Relaxed structures: amorphous As37Se39Te24

A learned potential made each cell by melting and quenching, and DFT then relaxed it at 0 K.

A cell of the glass, with its volume free (As36Se38Te23), relaxed in r2SCAN+rVV10:
97
Lattice="14.2704 0 0 0 14.2704 0 0 0 14.2704" pbc="T T T"
Te 11.35 1.316 0.34
Se 5.699 0.007 0.727
Se 7.008 4.475 0.753
Te 9.007 11.699 0.785
As 12.305 12.115 0.752
Te 6.072 8.506 0.869
Se 0.4 12.766 0.956
As 3.558 4.324 1.053
As 13.487 2.151 1.653
Se 1.187 9.247 1.691
As 5.878 12.043 1.673
As 10.196 3.962 1.884
Te 9.504 0.326 2.122
As 13.932 7.377 2.116
Se 11.05 8.855 2.102
As 3.022 7.841 2.434
Te 3.155 2.234 2.642
Se 3.649 11.887 2.735
Se 12.464 4.114 2.75
Se 1.539 5.949 2.771
As 12.391 10.689 2.938
Se 9.299 5.849 3.229
As 8.775 10.639 3.227
Se 6.896 2.355 3.681
Se 7.13 12.542 3.738
Se 5.322 5.734 3.867
As 11.212 7.099 3.91
As 13.449 1.248 4
Se 0.532 13.474 4.123
Se 10.659 11.738 4.249
Te 1.181 2.911 4.503
Se 3.054 8.669 4.682
As 8.98 2.675 4.87
As 4.635 11.871 4.934
As 4.255 0.046 5.112
Se 13.833 8.967 5.238
As 5.617 3.686 5.255
As 4.519 7.024 5.74
Se 10.006 8.124 5.689
Se 6.616 8.199 5.85
As 1.906 14.177 6
Se 8.691 0.684 6.244
As 0.47 6.968 6.287
Te 7.787 4.347 6.582
Te 2.315 11.62 6.724
As 11.949 8.977 6.858
Se 11.491 13.716 7.019
Se 8.354 10.867 7.228
Se 13.374 3.375 7.337
As 6.077 10.008 7.331
As 10.975 3.328 7.402
Te 5.153 0.142 7.552
Se 12.713 6.819 7.613
Te 2.941 3.454 7.675
Se 2.005 7.832 7.968
As 10.134 1.059 8.187
Te 4.898 5.168 8.542
Te 13.379 12.913 8.534
As 3.911 12.383 8.698
As 0.116 1.621 8.752
Se 7.907 12.533 8.818
Se 10.352 4.401 9.504
Te 10.094 8.584 9.534
Te 7.815 7.003 9.585
Te 5.98 9.012 9.793
Se 12.493 10.809 9.767
As 0.67 8.328 9.917
As 1.749 3.056 9.973
Te 6.603 3.287 9.964
Se 2.116 13.473 9.952
As 12.536 5.151 10.233
Se 2.372 9.953 10.472
Te 12.654 1.434 10.703
As 3.22 1.195 10.83
As 8.358 11.531 10.994
Se 1.451 6.315 11.108
Te 11.566 7.321 11.519
Se 6.611 13.018 11.738
Se 10.153 13.074 11.725
Te 4.682 4.188 11.82
As 12.357 12.089 11.802
Se 12.957 3.567 12.059
Te 8.409 2.08 12.22
As 2.453 9.499 12.834
As 8.315 4.672 13.037
Te 4.57 7.803 12.974
As 1.27 12.605 12.957
Te 1.869 0.868 13.106
Se 12.385 10.288 13.418
Se 3.459 11.576 13.405
As 1.424 6.463 13.539
Se 1.758 4.063 13.725
As 7.751 14.087 13.697
Te 8.396 9.137 13.843
As 5.346 2.988 14.073
Se 10.396 5.19 14.064
Se 13.38 6.604 14.137

A cell of the glass, with its volume free (As36Se38Te24), relaxed in r2SCAN+rVV10:
98
Lattice="14.3785 0 0 0 14.3785 0 0 0 14.3785" pbc="T T T"
Te 0.427 4.357 0.129
Te 14.373 12.277 0.232
As 6.853 5.858 0.264
Te 10.395 7.265 0.299
Se 6.762 8.29 0.422
As 0.97 8.364 0.451
Se 6.414 0.376 0.714
Te 9.289 3.279 0.793
Se 4.64 5.274 0.94
As 4.569 9.02 1.02
Se 3.605 12.646 1.053
Se 11.256 10.744 1.378
Te 2.019 1.733 1.514
Se 7.22 11.438 1.605
Te 12.744 4.652 2.166
Se 8.341 5.3 2.158
As 1.697 11.745 2.161
Se 1.705 7.177 2.423
As 4.086 7.109 2.479
As 10.57 8.784 2.555
As 9.899 12.537 2.564
As 5.319 12.371 2.774
As 4.164 1.722 2.976
Se 12.826 8.422 3.302
Se 11.939 13.822 3.262
As 13.225 2.457 3.505
Te 8.313 0.576 3.737
Se 4.329 10.41 3.941
Te 1.082 13.643 4.02
As 3.836 3.955 4.054
As 6.301 3.927 4.485
Se 3.397 0.035 4.612
As 6.625 6.391 4.68
As 7.54 11.124 4.736
Se 9.907 11.429 4.73
Te 0.375 4.269 4.779
Se 11.252 2.693 4.875
As 10.614 0.335 5.077
As 12.264 6.99 5.209
As 6.737 13.533 5.28
Se 8.639 6.566 5.938
Se 4.698 6.857 6.081
Te 2.566 3.301 6.251
Se 14.347 7.207 6.446
Te 4.441 11.058 6.472
Se 11.186 8.655 6.618
Te 5.921 3.252 6.988
Te 6.958 10.039 7.065
Se 0.43 0.809 7.237
Se 14.263 10.848 7.319
As 12.744 13.821 7.288
Se 7.688 13.856 7.496
As 13.209 2.644 7.556
Te 8.593 2.724 7.579
Se 11.363 4.927 7.816
As 13.228 8.735 7.938
As 5.496 5.884 8.063
As 5.386 14.209 8.077
As 8.971 5.347 8.195
Te 10.579 11.593 8.266
Se 11.574 1.084 8.629
Se 3.348 5.315 8.965
As 13.106 12.095 9.034
Se 2.513 13.386 9.335
Se 14.364 3.722 9.405
Te 4.751 12.143 9.614
Se 8.493 7.831 9.69
As 12.73 5.471 9.775
As 2.893 9.546 9.888
Te 5.483 1.586 10.06
Te 1.047 7.619 10.218
Se 4.988 8.366 10.165
As 9.38 12.964 10.198
As 2.847 1.199 10.458
Te 11.25 8.536 10.628
Te 9.222 4.239 11.026
Se 7.96 11.136 10.976
As 4.019 6.306 11.123
Se 6.159 5.102 11.269
Se 14.09 0.226 11.417
As 8.095 6.614 11.641
Se 11.634 4.439 11.736
Te 13.842 9.421 11.683
As 11.773 0.81 11.892
Se 10.973 12.834 12.002
Te 2.737 10.552 12.331
Se 2.469 3.728 12.414
Te 6.487 12.615 12.452
Se 3.046 0.133 12.608
Se 8.85 1.084 12.771
Te 10.366 9.494 13.059
Se 14.157 6.6 13.538
As 3.103 8.254 13.539
As 0.143 0.437 13.766
As 3.642 2.219 13.782
As 7.184 2.376 13.886
Se 12.175 0.974 14.242
As 8.251 13.417 14.235

A cell of the glass, with its volume free (As38Se40Te24), relaxed in r2SCAN+rVV10:
102
Lattice="14.7176 0 0 0 14.7176 0 0 0 14.7176" pbc="T T T"
As 13.279 5.474 0.196
Se 3.627 6.422 0.222
As 6.908 10.094 0.204
As 1.794 4.879 0.658
As 0.249 12.3 0.854
Se 11.535 13.731 1.047
As 2.905 14.411 1.287
As 9.005 9.593 1.498
Se 0.185 6.32 1.783
Se 8.36 7.314 1.759
As 10.5 6.158 2.003
Te 12.098 8.215 2.008
Se 0.612 10.229 2.123
Se 0.742 14.234 2.328
Te 5.434 2.531 2.389
Te 5.944 5.171 2.676
Te 11.378 2.365 2.822
Se 3.774 11.479 2.978
Se 8.342 10.449 3.641
Se 2.149 4.298 3.847
Te 2.756 7.815 3.778
Se 6.202 13.756 3.838
Te 13.735 3.164 3.922
As 3.291 2.185 3.962
As 1.544 11.423 3.974
As 6.283 9.239 4.102
Se 8.213 1.681 4.32
Se 10.482 13.62 4.446
Te 10.669 5.808 4.659
As 13.292 5.677 4.876
As 10.485 1.256 5.023
Te 12.962 11.17 4.955
As 4.549 12.486 4.988
Te 7.363 5.294 5.125
As 3.484 5.747 5.276
As 1.89 9.521 5.581
As 7.147 0.118 5.817
Se 14.21 9.086 5.79
Se 6.373 7.514 5.91
Se 5.764 10.608 6.005
As 8.85 12.982 6.089
Te 4.58 2.476 6.2
Te 13.475 0.175 6.318
Te 10.398 8.51 6.705
Te 2.497 0.852 6.916
As 1.683 6.139 6.979
As 0.679 2.808 7.149
Se 13.234 5.773 7.325
As 13.292 12.452 7.271
Se 0.969 12.319 7.617
Te 9.304 6.314 7.97
Te 9.039 1.85 8.158
Se 3.002 7.725 8.211
As 11.365 4.611 8.335
Se 4.386 12.797 8.355
Te 9.764 13.893 8.375
Se 1.924 4.311 8.547
As 14.496 1.002 8.647
Te 10.15 10.31 8.847
As 4.848 6.345 9.059
As 12.771 10.249 9.161
Se 5.294 1.489 9.336
As 1.14 10.694 9.404
As 3.706 10.75 9.439
Te 6.619 8.247 9.525
Se 12.6 1.858 9.86
Se 7.246 4.313 10.065
As 5.486 13.957 10.214
As 7.467 1.923 10.286
Se 13.263 8.279 10.515
Se 12.788 12.195 10.623
Se 11.764 5.106 10.694
As 11.056 7.442 10.847
Se 1.422 1.73 11.063
Te 2.171 7.821 11.319
As 0.431 12.22 11.26
As 4.342 6.394 11.539
Se 3.639 13.932 11.704
Te 2.992 3.709 11.774
As 5.434 8.687 11.827
As 13.899 2.292 11.883
Te 4.303 11.409 11.903
As 8.49 5.143 12.001
Se 9.941 14.467 12.469
Se 9.552 3.128 12.753
Te 9.809 11.948 12.81
Se 7.531 8.734 13.027
Se 0.322 10.552 12.991
Se 13.72 0.145 13.05
Se 10.756 7.679 13.272
Se 6.066 1.353 13.369
Se 0.389 4.937 13.393
Se 6.916 4.983 13.853
As 4.235 2.857 14.038
Te 2.426 8.506 14.039
As 11.608 0.68 14.06
As 12.962 7.826 14.25
Te 12.445 11.821 14.305
Se 7.723 12.284 14.32
As 7.753 2.794 14.423
Se 2.283 12.588 14.425
Se 2.317 1.47 14.466

A cell of the glass, with its volume free (As36Se38Te24), relaxed in r2SCAN+rVV10:
98
Lattice="14.3472 0 0 0 14.3472 0 0 0 14.3472" pbc="T T T"
As 11.533 6.087 0.137
Te 6.643 6.909 0.186
Te 2.655 5.186 0.357
As 8.916 8.17 0.616
Se 8.043 1.064 0.667
Se 8.672 4.611 0.721
Se 13.149 7.749 0.927
As 2.639 13.087 0.899
Te 12.204 1.916 1.191
Se 13.583 4.141 1.186
As 9.944 14.209 1.632
As 1.462 3.216 1.728
Se 5.694 3.627 1.701
Te 5.073 12.429 1.659
As 9.888 6.267 2.001
As 8.918 11.927 2.04
Se 3.119 8.36 2.116
As 7.92 2.878 2.293
As 1.606 6.558 2.522
Te 13.567 12.462 2.504
As 4.191 1.966 2.556
Te 11.22 10.644 2.734
Te 1.532 14.269 2.975
As 5.807 0.145 3.108
Se 7.034 8.924 3.345
Te 11.456 2.83 3.745
As 2.193 9.867 3.836
Te 9.876 0.582 4.194
Se 0.136 8.643 4.232
Se 8.146 12.326 4.258
Te 3.087 5.519 4.486
As 6.177 10.825 4.569
Se 4.32 2.302 4.978
As 12.971 13.082 5.031
As 8.753 9.052 5.089
As 4.429 14.225 5.175
As 1.43 3.662 5.359
Se 13.785 5.135 5.442
Se 11.441 11.298 5.383
As 6.915 5.839 5.498
Se 3.702 8.929 5.464
Se 9.149 6.807 5.7
Se 7.685 3.589 5.842
Se 0.736 12.215 6.061
As 0.368 7.259 6.235
Se 6.505 13.977 6.437
Se 7.035 9.814 6.643
Se 12.522 8.111 6.762
As 9.835 3.944 7.018
Te 13.709 1.426 7.367
Te 3.538 10.57 7.417
Te 10.084 1.335 7.458
Se 2.34 3.671 7.636
Se 5.865 6.384 7.625
As 2.02 1.251 7.749
As 13.926 11.043 7.794
As 5.712 0.729 8.415
Te 12.867 4.625 8.526
Se 1.46 9.591 8.479
Se 8.728 12.177 8.693
As 6.663 4.442 8.832
As 11.973 7.12 8.892
As 9.128 9.766 8.894
Se 9.017 4.937 9.064
As 12.545 14.127 9.084
Te 8.037 1.244 9.633
As 2.969 12.903 9.724
Se 14.182 12.471 9.773
Se 5.373 13.13 9.805
Se 2.326 0.882 10.121
As 10.525 12.491 10.224
Te 7.017 9.059 10.277
Se 13.559 7.895 10.482
Te 1.639 6.127 10.655
Se 10.749 10.165 10.692
Te 3.784 4.104 11.005
As 6.044 5.439 11.042
As 13.061 1.007 11.256
Te 12.147 4.792 11.265
Se 11.159 2.463 11.615
Te 5.983 1.556 11.695
As 1.553 10.102 11.826
Se 3.123 11.951 11.964
Te 3.375 8.09 12.062
Se 0.873 2.935 12.298
Se 9.699 13.61 12.287
Se 7.136 3.744 12.387
As 7.823 10.049 12.57
Te 7.386 12.656 12.84
As 0.353 5.199 12.905
Se 10.147 7.374 12.998
Te 12.597 13.583 13.034
As 12.881 9.302 13.452
Te 5.56 9.456 13.84
Se 3.344 0.712 14.014
Se 0.622 10.463 14.023
As 1.065 1.516 14.317
Se 11.28 10.862 14.285

A cell of the glass, with its volume free (As38Se40Te24), relaxed in r2SCAN+rVV10:
102
Lattice="14.5754 0 0 0 14.5754 0 0 0 14.5754" pbc="T T T"
Te 9.1 7.888 0.16
As 5.107 0.597 0.387
As 10.708 2.046 0.356
As 6.616 8.843 0.498
As 1.608 3.312 1.031
As 11.611 14.384 0.972
Te 12.87 8.92 1.057
Se 4.374 12.935 1.131
Se 7.36 0.746 1.238
As 11.317 5.407 1.213
Se 12.446 3.268 1.519
Te 4.775 3.65 1.512
Se 8.195 4.378 1.462
Se 10.924 10.272 1.946
Te 0.646 1.07 2.101
Se 14.455 12.321 2.175
Se 0.737 5.025 2.401
Te 5.901 6.091 2.403
Se 12.696 6.864 2.528
As 6.932 2.638 2.678
Se 3.575 7.272 2.762
Se 6.555 9.548 2.834
Te 0.97 10.123 2.903
As 8.139 11.371 3.035
Se 10.283 14.497 3.011
As 9.853 4.895 3.155
Se 9.122 7.159 3.584
Se 4.431 0.4 3.942
As 2.606 5.441 3.932
As 11.615 10.891 4.216
Te 3.08 11.357 4.29
Se 6.657 12.695 4.445
Te 11.87 1.281 4.52
As 2.787 2.07 4.475
Se 9.349 10.646 5.03
Se 12.36 8.853 5.256
Se 1.228 6.69 5.488
Te 12.112 5.554 5.732
As 10.352 7.506 5.664
Te 0.305 13.231 5.682
As 8.373 13.567 5.926
Se 7.562 1.29 6.041
As 5.257 0.764 6.246
Se 4.293 2.987 6.197
As 5.449 6.724 6.216
As 1.654 0.959 6.445
Se 14.561 2.622 6.393
As 3.104 9.717 6.377
Te 12.295 13.988 6.485
Se 7.284 5.209 6.77
Se 6.452 8.891 6.762
Se 0.782 9.719 7.154
As 2.088 5.355 7.307
Te 10.829 3.831 7.575
Se 3.929 11.648 7.579
Se 7.502 12.551 7.951
Se 4.033 6.646 8.158
As 0.766 11.892 8.175
As 13.431 2.224 8.619
Te 9.938 9.635 8.588
As 10.226 6.086 8.917
As 12.531 9.49 8.941
Se 13.029 11.853 8.913
As 7.751 5.915 8.993
Te 0.171 6.1 8.986
As 9.65 12.332 8.998
Te 6.432 9.064 9.305
Te 10.498 0.964 9.381
Se 5.821 2.626 9.421
Te 2.987 0.671 9.537
As 4.524 10.875 9.767
Te 0.255 0.232 9.865
Se 0.027 3.816 10.054
As 2.827 9.115 10.186
As 7.905 3.763 10.323
Se 3.253 4.895 10.794
Se 1.429 10.877 11.027
Se 8.781 12.261 11.234
Se 12.354 9.154 11.357
As 4.787 3.149 11.497
Te 10.156 5.466 11.508
As 9.516 1.256 11.741
As 3.289 14.082 11.887
Te 9.05 8.043 11.986
As 10.569 13.638 12.121
Se 6.721 4.411 12.294
Te 4.255 8.228 12.313
Te 5.845 0.05 12.494
As 14.366 9.817 12.488
Se 11.565 2.22 12.668
As 2.568 4.865 13.098
Te 1.3 7.147 13.214
Se 13.513 11.96 13.21
Se 2.406 1.231 13.335
As 0.338 3.704 13.401
Se 13.661 5.747 13.461
As 4.882 11.745 13.684
Se 7.158 10.943 13.98
As 0.307 0.305 14.187
Se 9.842 13.186 14.421
Te 3.374 9.698 14.473
As 0.875 12.484 14.55

A cell of the glass, with its volume free (As36Se38Te24), relaxed in r2SCAN+rVV10:
98
Lattice="14.4687 0 0 0 14.4687 0 0 0 14.4687" pbc="T T T"
Se 8.371 1.163 0.048
Se 10.189 8.77 0.019
Se 13.545 10.493 0.04
Se 8.496 11.981 0.033
Te 13.981 1.246 0.323
Se 3.912 10.881 0.418
Se 3.085 14.463 0.484
As 6.205 2.063 0.635
Se 6.614 8.277 0.669
Se 11.511 3.575 0.828
As 13.366 8.32 1.009
As 8.73 7.16 1.144
Te 1.065 4.233 1.287
As 9.215 10.277 1.619
Se 1.218 8.164 1.679
Te 0.236 12.051 1.772
As 7.758 3.594 1.912
As 8.542 14.374 2.13
Te 11.121 0.029 2.428
As 4.325 4.661 2.356
As 3.482 11.883 2.561
As 12.104 5.05 2.65
Se 11.242 11.125 2.756
Se 5.852 12.416 2.926
Se 1.839 2.227 3.064
As 0.978 6.235 3.108
Se 6.483 5.215 3.247
Te 12.06 8.778 3.346
As 4.185 2.361 3.401
Te 7.673 1.778 3.801
Te 3.458 9.506 3.786
Se 10.104 4.964 4.044
Se 3.157 5.941 4.035
Te 13.335 3.333 4.207
As 10.838 2.835 4.954
As 13.169 13.444 4.973
As 5.648 13.699 4.975
As 5.452 10.185 5.356
Se 7.967 13.024 5.396
Te 0.748 11.939 5.465
Te 8.041 7.692 5.653
Se 4.374 2.985 5.784
As 2.107 2.392 6.246
Te 11.288 11.993 6.285
Se 4.482 12.126 6.414
As 12.402 6.618 6.463
Se 13.509 0.759 6.566
Te 10.467 8.429 6.669
As 8.455 0.268 7.039
Se 13.836 8.523 7.037
Se 4.653 8.573 6.984
Se 10.775 3.477 7.309
Te 8.2 3.789 7.374
Se 2.695 0.506 7.612
Te 1.774 4.48 7.922
As 6.776 7.997 7.958
As 0.071 12.066 7.968
As 0.441 0.082 8.423
Te 10.39 13.453 8.377
Se 6.44 14.427 8.386
Te 13.726 3.581 8.639
Se 7.811 10.058 8.715
As 12.52 5.955 8.851
Te 2.107 10.687 8.924
As 0.094 7.375 9.03
Te 8.324 5.426 9.531
As 6.686 2.004 9.622
Te 11.765 10.342 9.75
As 5.962 11.195 9.838
Se 4.742 6.095 10.441
Se 8.911 1.558 10.47
Te 13.585 8.743 11.164
Se 7.474 12.521 11.205
Se 12.773 0.19 11.33
As 3.102 3.034 11.335
As 6.422 7.63 11.34
Te 1.191 5.171 11.4
As 2.916 7.324 11.442
Se 1.68 1.1 11.482
As 8.948 3.699 11.525
Se 5.131 9.633 11.552
Te 1.403 10.827 11.586
Se 3.578 12.609 11.606
Se 5.358 1.225 11.653
Se 11.331 3.987 11.78
As 14.008 2.034 12.022
Te 11.009 11.564 12.068
As 8.523 10.719 12.407
As 5.982 3.224 12.94
Se 14.441 5.707 13.547
Se 3.686 3.71 13.567
As 5.787 6.668 13.566
As 11.214 5.38 13.739
As 4.572 12.935 13.745
Se 8.692 5.524 13.819
Se 3.515 7.455 13.764
Te 11.687 14.357 14.023
As 1.022 13.552 14.193
